Relaxed structures from a DFT study of these cases:
- the reaction Y(hfac)2* + F* → Y vacancy + YF(hfac)2(g) at a top Y atom (originally bonded to 8 F) on YF3(010)
- the etch reaction YF3(s) + 2 Hhfac(g) → YF(hfac)2(g) + 2 HF(g) of bulk YF3 (Pnma)
- the reaction Y* + 3 F* + 2 Hhfac(g) → Y vacancy + YF(hfac)2(g) + 2 HF(g) at a top Y atom (originally bonded to 8 F) on YF3(010)
- the reaction Y* + 3 F* → Y vacancy + YF3(g) at a top Y atom (originally bonded to 8 F) on YF3(010)
- the reaction Y(hfac)* + F* + Hhfac(g) → Y(hfac)2* + HF(g) at a top Y atom (originally bonded to 8 F) on YF3(010)
- a top Y atom (originally bonded to 8 F) carrying 1 hfac (the surface has 1 F fewer) on YF3(010)
- a top Y atom (originally bonded to 8 F) carrying 2 hfac (the surface has 2 F fewer) on YF3(010)

They can include metastable forms and reference structures, such as a clean host or a free molecule. Learned potentials proposed many of the starting structures, and made any amorphous part.

A slab (C10F118H2O4Y36), relaxed in r2SCAN+rVV10 with the first 36 atoms held:
170
Lattice="13.0249 0 0 4.3416 12.7437 0 0 0 30" pbc="T T F"
F 1.567 1.014 6
F 5.909 1.014 6
F 10.25 1.014 6
F 4.946 4.2 6
F 9.287 4.2 6
F 13.629 4.2 6
F 5.909 7.386 6
F 10.25 7.386 6
F 14.592 7.386 6
F 4.946 10.572 6
F 9.287 10.572 6
F 13.629 10.572 6
F 3.89 0.137 7.216
F 8.231 0.137 7.216
F 12.573 0.137 7.216
F 2.623 3.323 7.216
F 6.965 3.323 7.216
F 11.306 3.323 7.216
F 3.889 6.509 7.216
F 8.231 6.509 7.216
F 12.573 6.509 7.216
F 6.965 9.695 7.216
F 11.306 9.695 7.216
F 15.648 9.695 7.216
Y 4.694 2.387 7.258
Y 9.035 2.386 7.258
Y 13.377 2.387 7.258
Y 6.161 5.572 7.258
Y 10.502 5.572 7.258
Y 14.844 5.572 7.258
Y 4.694 8.758 7.258
Y 9.035 8.758 7.258
Y 13.377 8.758 7.258
Y 6.161 11.944 7.258
Y 10.502 11.944 7.258
Y 14.844 11.944 7.258
F 1.613 1.058 8.568
F 5.968 1.06 8.568
F 10.303 1.061 8.569
F 4.901 4.245 8.57
F 9.241 4.245 8.58
F 13.572 4.247 8.573
F 5.957 7.421 8.573
F 10.3 7.425 8.585
F 14.638 7.428 8.573
F 4.894 10.613 8.569
F 9.235 10.612 8.569
F 13.577 10.61 8.575
F 3.818 2.137 9.374
F 8.174 2.153 9.401
F 12.493 2.152 9.391
F 2.698 5.329 9.378
F 7.052 5.329 9.403
F 11.37 5.336 9.413
F 3.821 8.507 9.384
F 8.154 8.507 9.383
F 12.499 8.508 9.407
F 7.033 11.697 9.374
F 11.376 11.693 9.389
F 15.716 11.7 9.379
Y 2.458 0.827 10.674
Y 6.806 0.832 10.672
Y 11.145 0.833 10.673
F 1.785 3.036 10.679
F 6.146 3.048 10.672
F 10.473 3.061 10.714
Y 4.052 4.008 10.672
Y 8.413 4.032 10.711
Y 12.729 4.024 10.691
F 4.728 6.221 10.699
F 9.075 6.237 10.728
F 13.389 6.231 10.698
Y 2.454 7.202 10.684
Y 6.797 7.202 10.684
Y 11.146 7.211 10.73
F 6.143 9.414 10.683
F 10.466 9.408 10.699
F 14.829 9.422 10.682
Y 4.048 10.386 10.674
Y 8.386 10.389 10.667
Y 12.738 10.38 10.705
F 4.711 12.606 10.669
F 9.059 12.597 10.673
F 13.396 12.61 10.684
F 3.833 2.117 11.943
F 2.669 5.297 11.938
F 7.006 11.683 11.95
F 12.491 2.141 11.982
F 8.162 2.16 11.98
F 7.058 5.329 11.997
F 11.353 5.325 12.014
F 3.843 8.499 11.957
F 8.197 8.491 11.957
F 12.489 8.517 12.004
F 11.365 11.699 11.966
F 15.713 11.703 11.952
F 1.615 1.048 12.776
F 5.979 1.062 12.789
F 10.294 1.059 12.781
F 4.913 4.209 12.766
F 13.547 4.239 12.804
F 14.665 7.446 12.772
F 6.016 7.452 12.813
F 4.859 10.61 12.788
F 9.198 10.623 12.783
F 13.575 10.619 12.808
F 9.234 4.242 12.959
F 10.328 7.423 12.969
F 3.945 6.438 13.996
F 3.865 0.121 14.091
F 12.601 0.13 14.13
F 8.215 0.158 14.142
Y 8.983 2.31 14.099
Y 4.674 2.362 14.087
Y 13.394 2.376 14.102
F 2.63 3.28 14.058
Y 6.142 5.559 14.103
Y 14.883 5.558 14.072
F 12.655 6.522 14.096
Y 4.646 8.732 14.099
Y 8.943 8.793 14.091
F 6.914 9.699 14.103
F 15.641 9.711 14.14
F 11.297 9.755 14.138
Y 6.14 11.934 14.089
Y 10.495 11.927 14.091
Y 14.877 11.943 14.085
F 6.951 3.315 14.173
F 11.306 3.329 14.224
Y 10.615 5.557 14.214
Y 13.407 8.766 14.205
F 8.245 6.482 14.255
F 10.308 1.021 15.338
F 4.895 4.188 15.338
F 14.844 7.351 15.285
F 1.581 1.004 15.36
F 5.831 0.97 15.363
F 13.756 4.135 15.378
F 5.791 7.342 15.376
F 4.93 10.551 15.356
F 9.252 10.592 15.356
F 13.675 10.694 15.374
O 9.262 4.136 15.67
O 10.117 7.584 15.7
O 11.623 5.422 16.295
O 12.649 8.396 16.324
F 8.013 1.947 16.5
F 7.793 8.558 16.53
C 9.339 3.83 16.914
C 9.953 7.808 16.952
F 7.985 6.513 17.249
F 7.024 3.693 17.332
C 8.155 2.986 17.378
C 11.457 4.891 17.396
C 8.487 7.75 17.379
C 12.228 8.445 17.473
C 10.329 4.145 17.807
C 10.904 8.134 17.881
F 13.518 5.906 18.021
F 14.457 8.842 18.191
C 12.61 5.016 18.413
F 8.29 2.469 18.59
F 13.213 3.827 18.558
F 8.253 8.166 18.616
C 13.19 8.986 18.554
F 12.946 10.296 18.743
H 10.268 3.778 18.82
H 10.619 8.272 18.913
F 12.143 5.388 19.618
F 13.006 8.364 19.73

A slab (C10F118H2O4Y36), relaxed in r2SCAN+rVV10 with the first 36 atoms held:
170
Lattice="13.0249 0 0 4.3416 12.7437 0 0 0 30" pbc="T T F"
F 1.567 1.014 6
F 5.909 1.014 6
F 10.25 1.014 6
F 4.946 4.2 6
F 9.287 4.2 6
F 13.629 4.2 6
F 5.909 7.386 6
F 10.25 7.386 6
F 14.592 7.386 6
F 4.946 10.572 6
F 9.287 10.572 6
F 13.629 10.572 6
F 3.89 0.137 7.216
F 8.231 0.137 7.216
F 12.573 0.137 7.216
F 2.623 3.323 7.216
F 6.965 3.323 7.216
F 11.306 3.323 7.216
F 3.889 6.509 7.216
F 8.231 6.509 7.216
F 12.573 6.509 7.216
F 6.965 9.695 7.216
F 11.306 9.695 7.216
F 15.648 9.695 7.216
Y 4.694 2.387 7.258
Y 9.035 2.386 7.258
Y 13.377 2.387 7.258
Y 6.161 5.572 7.258
Y 10.502 5.572 7.258
Y 14.844 5.572 7.258
Y 4.694 8.758 7.258
Y 9.035 8.758 7.258
Y 13.377 8.758 7.258
Y 6.161 11.944 7.258
Y 10.502 11.944 7.258
Y 14.844 11.944 7.258
F 1.613 1.058 8.569
F 5.968 1.06 8.568
F 10.303 1.061 8.569
F 4.901 4.245 8.57
F 9.241 4.245 8.58
F 13.572 4.247 8.573
F 5.958 7.421 8.573
F 10.3 7.425 8.585
F 14.638 7.428 8.573
F 4.894 10.613 8.57
F 9.235 10.612 8.569
F 13.577 10.61 8.575
F 3.818 2.138 9.374
F 8.174 2.153 9.401
F 12.493 2.152 9.391
F 2.698 5.329 9.379
F 7.052 5.329 9.402
F 11.37 5.336 9.413
F 3.821 8.508 9.383
F 8.154 8.507 9.383
F 12.499 8.508 9.407
F 7.033 11.698 9.375
F 11.376 11.693 9.389
F 15.716 11.7 9.379
Y 2.458 0.827 10.674
Y 6.806 0.832 10.672
Y 11.145 0.833 10.673
F 1.785 3.036 10.679
F 6.146 3.048 10.672
F 10.473 3.061 10.714
Y 4.052 4.008 10.672
Y 8.413 4.032 10.711
Y 12.729 4.024 10.691
F 4.727 6.221 10.698
F 9.074 6.237 10.729
F 13.388 6.231 10.698
Y 2.455 7.202 10.684
Y 6.798 7.201 10.684
Y 11.146 7.21 10.73
F 6.143 9.414 10.683
F 10.466 9.409 10.699
F 14.829 9.422 10.682
Y 4.048 10.386 10.674
Y 8.385 10.389 10.666
Y 12.738 10.38 10.704
F 4.71 12.606 10.669
F 9.058 12.597 10.674
F 13.396 12.61 10.684
F 3.833 2.118 11.944
F 2.669 5.297 11.939
F 12.49 2.141 11.983
F 8.162 2.16 11.98
F 7.057 5.329 11.997
F 11.352 5.325 12.014
F 3.843 8.499 11.957
F 8.197 8.492 11.957
F 12.489 8.517 12.004
F 7.006 11.683 11.95
F 11.365 11.699 11.966
F 15.713 11.702 11.953
F 1.615 1.049 12.776
F 5.979 1.063 12.789
F 10.294 1.058 12.781
F 4.913 4.21 12.767
F 13.547 4.239 12.804
F 14.665 7.446 12.772
F 6.016 7.452 12.812
F 4.859 10.61 12.788
F 9.197 10.625 12.782
F 13.574 10.619 12.808
F 9.234 4.241 12.959
F 10.329 7.423 12.971
F 3.944 6.44 13.999
F 3.864 0.122 14.092
F 12.601 0.13 14.13
F 8.215 0.158 14.143
Y 8.984 2.31 14.1
Y 4.675 2.364 14.087
Y 13.393 2.377 14.103
F 2.629 3.281 14.061
Y 6.143 5.56 14.103
Y 14.881 5.558 14.073
F 12.655 6.52 14.094
Y 4.647 8.732 14.098
Y 8.943 8.794 14.09
F 6.915 9.699 14.103
F 15.642 9.71 14.14
F 11.294 9.754 14.136
Y 6.14 11.935 14.09
Y 10.494 11.929 14.091
Y 14.878 11.942 14.086
F 6.952 3.315 14.173
F 11.304 3.328 14.223
Y 10.613 5.557 14.213
Y 13.406 8.766 14.203
F 8.245 6.48 14.252
F 10.309 1.02 15.339
F 4.895 4.189 15.339
F 14.839 7.352 15.287
F 1.58 1.004 15.36
F 5.832 0.972 15.364
F 13.753 4.135 15.378
F 5.794 7.343 15.375
F 4.931 10.552 15.356
F 9.251 10.593 15.357
F 13.674 10.693 15.374
O 9.263 4.137 15.671
O 10.105 7.585 15.706
O 11.621 5.429 16.296
O 12.635 8.393 16.313
F 8.016 1.948 16.503
F 7.783 8.567 16.549
C 9.337 3.835 16.915
C 9.944 7.814 16.957
F 7.022 3.693 17.331
F 7.978 6.518 17.254
C 8.155 2.989 17.379
C 11.45 4.905 17.4
C 8.48 7.755 17.389
C 12.219 8.461 17.462
C 10.323 4.158 17.811
C 10.898 8.149 17.88
F 13.51 5.922 18.024
F 14.447 8.895 18.161
C 12.597 5.042 18.423
C 13.181 9.027 18.531
F 8.289 2.475 18.592
F 13.194 3.854 18.592
F 8.252 8.162 18.631
F 12.92 10.335 18.708
H 10.259 3.796 18.825
H 10.617 8.295 18.912
F 12.122 5.436 19.619
F 13.013 8.414 19.714

A slab (C10F118H2O4Y36), relaxed in r2SCAN+rVV10 with the first 36 atoms held:
170
Lattice="13.0249 0 0 4.3416 12.7437 0 0 0 30" pbc="T T F"
F 1.567 1.014 6
F 5.909 1.014 6
F 10.25 1.014 6
F 4.946 4.2 6
F 9.287 4.2 6
F 13.629 4.2 6
F 5.909 7.386 6
F 10.25 7.386 6
F 14.592 7.386 6
F 4.946 10.572 6
F 9.287 10.572 6
F 13.629 10.572 6
F 3.89 0.137 7.216
F 8.231 0.137 7.216
F 12.573 0.137 7.216
F 2.623 3.323 7.216
F 6.965 3.323 7.216
F 11.306 3.323 7.216
F 3.889 6.509 7.216
F 8.231 6.509 7.216
F 12.573 6.509 7.216
F 6.965 9.695 7.216
F 11.306 9.695 7.216
F 15.648 9.695 7.216
Y 4.694 2.387 7.258
Y 9.035 2.386 7.258
Y 13.377 2.387 7.258
Y 6.161 5.572 7.258
Y 10.502 5.572 7.258
Y 14.844 5.572 7.258
Y 4.694 8.758 7.258
Y 9.035 8.758 7.258
Y 13.377 8.758 7.258
Y 6.161 11.944 7.258
Y 10.502 11.944 7.258
Y 14.844 11.944 7.258
F 1.613 1.057 8.567
F 5.969 1.061 8.567
F 10.304 1.062 8.568
F 4.903 4.243 8.571
F 9.24 4.245 8.58
F 13.57 4.25 8.572
F 5.957 7.42 8.575
F 10.299 7.426 8.586
F 14.639 7.428 8.571
F 4.893 10.613 8.57
F 9.237 10.61 8.573
F 13.577 10.609 8.573
F 3.818 2.135 9.372
F 8.175 2.154 9.401
F 12.492 2.155 9.391
F 2.704 5.326 9.372
F 7.052 5.33 9.408
F 11.366 5.339 9.418
F 3.821 8.507 9.379
F 8.154 8.505 9.386
F 12.5 8.508 9.409
F 7.035 11.694 9.375
F 11.38 11.696 9.382
F 15.712 11.7 9.379
Y 2.457 0.823 10.669
Y 6.805 0.833 10.67
Y 11.144 0.836 10.675
F 1.782 3.034 10.675
F 6.15 3.049 10.673
F 10.473 3.065 10.714
Y 4.052 4.002 10.671
Y 8.414 4.03 10.713
Y 12.728 4.03 10.69
F 4.731 6.215 10.706
F 9.076 6.232 10.728
F 13.387 6.236 10.694
Y 2.466 7.196 10.674
Y 6.801 7.203 10.692
Y 11.133 7.215 10.735
F 6.142 9.411 10.69
F 10.473 9.413 10.693
F 14.831 9.417 10.686
Y 4.044 10.387 10.675
Y 8.388 10.381 10.683
Y 12.738 10.387 10.69
F 4.705 12.61 10.665
F 9.064 12.592 10.676
F 13.396 12.614 10.678
F 3.83 2.113 11.939
F 2.658 5.285 11.925
F 3.865 8.485 11.95
F 7.007 11.689 11.946
F 15.703 11.711 11.95
F 12.483 2.15 11.985
F 8.166 2.156 11.983
F 7.071 5.329 12.011
F 11.353 5.337 12.026
F 8.198 8.478 11.959
F 12.485 8.526 12.006
F 11.371 11.7 11.958
F 14.657 7.439 12.748
F 1.604 1.053 12.768
F 5.985 1.068 12.786
F 10.295 1.054 12.791
F 4.918 4.199 12.765
F 13.539 4.249 12.804
F 6.048 7.437 12.846
F 4.829 10.632 12.776
F 9.215 10.599 12.796
F 13.587 10.624 12.796
F 9.243 4.233 12.964
F 10.317 7.436 12.984
F 3.919 6.424 13.947
F 6.872 9.739 14.005
F 3.852 0.132 14.081
F 12.59 0.136 14.13
Y 8.986 2.304 14.105
Y 4.663 2.351 14.084
Y 13.389 2.38 14.099
F 2.62 3.286 14.051
Y 6.144 5.535 14.114
Y 14.883 5.559 14.063
F 12.653 6.546 14.114
Y 4.664 8.73 14.096
Y 13.417 8.769 14.135
F 15.651 9.695 14.084
Y 6.127 11.939 14.079
Y 10.499 11.928 14.083
Y 14.882 11.931 14.095
F 8.236 0.13 14.158
F 6.955 3.308 14.178
F 11.302 3.332 14.241
Y 10.606 5.568 14.219
Y 8.894 8.784 14.161
F 11.396 9.82 14.18
F 8.316 6.431 14.339
F 10.308 1.008 15.349
F 4.884 4.174 15.336
F 14.82 7.388 15.263
F 4.913 10.555 15.346
F 1.573 1.013 15.355
F 5.83 0.972 15.356
F 13.743 4.146 15.366
F 5.687 7.257 15.394
F 9.274 10.63 15.355
F 13.731 10.594 15.395
O 9.257 4.132 15.684
O 10.399 7.79 15.652
O 7.765 8.512 16.171
O 11.602 5.436 16.332
F 7.995 1.932 16.5
F 12.821 8.116 16.569
C 9.355 3.788 16.916
C 10.461 8.051 16.899
F 7.043 3.693 17.346
C 8.099 8.292 17.338
C 8.16 2.964 17.383
C 11.515 4.768 17.368
C 11.845 8.38 17.466
C 10.388 4.027 17.785
C 9.425 8.159 17.798
F 11.92 9.683 17.756
F 13.717 5.525 17.892
F 5.9 8.895 18.006
F 13.242 3.442 18.259
C 12.761 4.697 18.279
F 6.569 6.869 18.401
C 6.949 8.16 18.353
F 8.289 2.438 18.592
F 12.123 7.693 18.577
H 10.365 3.591 18.772
H 9.641 8.25 18.852
F 12.431 4.982 19.552
F 7.328 8.517 19.591

A slab (C10F118H2O4Y36), relaxed in r2SCAN+rVV10 with the first 36 atoms held:
170
Lattice="13.0249 0 0 4.3416 12.7437 0 0 0 30" pbc="T T F"
F 1.567 1.014 6
F 5.909 1.014 6
F 10.25 1.014 6
F 4.946 4.2 6
F 9.287 4.2 6
F 13.629 4.2 6
F 5.909 7.386 6
F 10.25 7.386 6
F 14.592 7.386 6
F 4.946 10.572 6
F 9.287 10.572 6
F 13.629 10.572 6
F 3.89 0.137 7.216
F 8.231 0.137 7.216
F 12.573 0.137 7.216
F 2.623 3.323 7.216
F 6.965 3.323 7.216
F 11.306 3.323 7.216
F 3.889 6.509 7.216
F 8.231 6.509 7.216
F 12.573 6.509 7.216
F 6.965 9.695 7.216
F 11.306 9.695 7.216
F 15.648 9.695 7.216
Y 4.694 2.387 7.258
Y 9.035 2.386 7.258
Y 13.377 2.387 7.258
Y 6.161 5.572 7.258
Y 10.502 5.572 7.258
Y 14.844 5.572 7.258
Y 4.694 8.758 7.258
Y 9.035 8.758 7.258
Y 13.377 8.758 7.258
Y 6.161 11.944 7.258
Y 10.502 11.944 7.258
Y 14.844 11.944 7.258
F 1.616 1.06 8.568
F 5.966 1.059 8.566
F 10.303 1.061 8.57
F 4.902 4.244 8.574
F 9.24 4.244 8.58
F 13.573 4.249 8.57
F 5.958 7.423 8.577
F 10.298 7.427 8.581
F 14.64 7.426 8.572
F 4.894 10.614 8.569
F 9.236 10.609 8.574
F 13.579 10.61 8.57
F 3.824 2.142 9.382
F 8.169 2.149 9.393
F 12.493 2.154 9.385
F 2.698 5.323 9.385
F 7.048 5.329 9.404
F 11.371 5.339 9.408
F 3.816 8.512 9.381
F 8.157 8.504 9.395
F 12.499 8.508 9.397
F 7.032 11.695 9.383
F 11.382 11.694 9.378
F 15.712 11.699 9.38
Y 2.462 0.831 10.673
Y 6.805 0.825 10.667
Y 11.149 0.836 10.675
F 1.792 3.045 10.68
F 6.151 3.043 10.678
F 10.47 3.062 10.72
Y 4.069 4.014 10.691
Y 8.392 4.027 10.704
Y 12.737 4.026 10.683
F 4.723 6.228 10.689
F 9.077 6.226 10.727
F 13.39 6.236 10.695
Y 2.465 7.196 10.675
Y 6.802 7.194 10.712
Y 11.13 7.22 10.712
F 6.139 9.414 10.702
F 10.477 9.414 10.686
F 14.821 9.413 10.686
Y 4.048 10.391 10.671
Y 8.386 10.378 10.692
Y 12.74 10.387 10.679
F 4.707 12.61 10.666
F 9.067 12.591 10.672
F 13.398 12.609 10.678
F 3.833 2.124 11.952
F 8.172 2.141 11.97
F 12.51 2.144 11.965
F 2.697 5.311 11.957
F 7.057 5.316 12.008
F 11.342 5.334 11.999
F 3.839 8.502 11.955
F 8.197 8.483 11.976
F 12.497 8.519 11.987
F 7.028 11.705 11.959
F 11.372 11.684 11.956
F 15.695 11.698 11.953
F 10.308 1.043 12.79
F 1.61 1.057 12.776
F 5.983 1.053 12.776
F 4.927 4.219 12.801
F 13.559 4.275 12.787
F 6.005 7.419 12.827
F 14.642 7.416 12.775
F 9.232 10.595 12.803
F 13.565 10.616 12.801
F 4.841 10.662 12.77
F 9.202 4.226 12.944
F 10.347 7.442 12.945
F 6.907 9.76 14.001
F 3.88 0.145 14.118
F 8.243 0.11 14.118
F 12.566 0.161 14.144
Y 8.998 2.296 14.082
Y 4.68 2.358 14.089
Y 13.391 2.398 14.1
F 2.596 3.286 14.069
F 11.323 3.347 14.073
Y 10.568 5.54 14.118
Y 14.896 5.558 14.089
F 3.905 6.478 14.092
Y 4.688 8.771 14.075
Y 13.395 8.756 14.112
F 15.637 9.69 14.109
Y 10.512 11.93 14.082
Y 14.874 11.916 14.098
Y 6.146 11.958 14.092
F 6.971 3.264 14.206
Y 6.163 5.562 14.222
F 8.328 6.48 14.173
F 12.574 6.527 14.176
Y 8.927 8.778 14.178
F 11.323 9.671 14.226
F 5.921 0.988 15.349
F 4.81 4.138 15.344
F 14.667 7.383 15.321
F 4.922 10.589 15.339
F 1.57 1.025 15.359
F 10.224 0.981 15.357
F 13.68 4.207 15.35
F 5.794 7.44 15.36
F 13.667 10.566 15.379
F 9.313 10.661 15.362
O 9.509 3.957 15.747
O 10.246 7.39 15.661
O 7.13 5.237 16.284
O 7.892 8.721 16.269
F 11.684 2.833 16.831
F 11.793 5.59 16.766
C 10.347 7.427 16.941
C 9.501 3.807 17.024
F 12.676 7.541 17.144
C 7.383 4.937 17.446
C 11.622 6.763 17.436
C 8.29 8.614 17.43
C 10.651 2.991 17.664
C 9.497 8.002 17.849
C 8.544 4.26 17.896
F 10.212 1.78 18.03
F 5.279 5.887 18.02
F 6.113 8.82 18.335
F 7.371 10.584 18.315
C 6.361 5.331 18.537
C 7.364 9.253 18.485
F 11.642 6.499 18.734
F 11.108 3.601 18.77
H 9.736 7.951 18.9
H 8.66 4.064 18.952
F 5.998 4.255 19.253
F 6.933 6.21 19.388
F 7.756 8.997 19.741
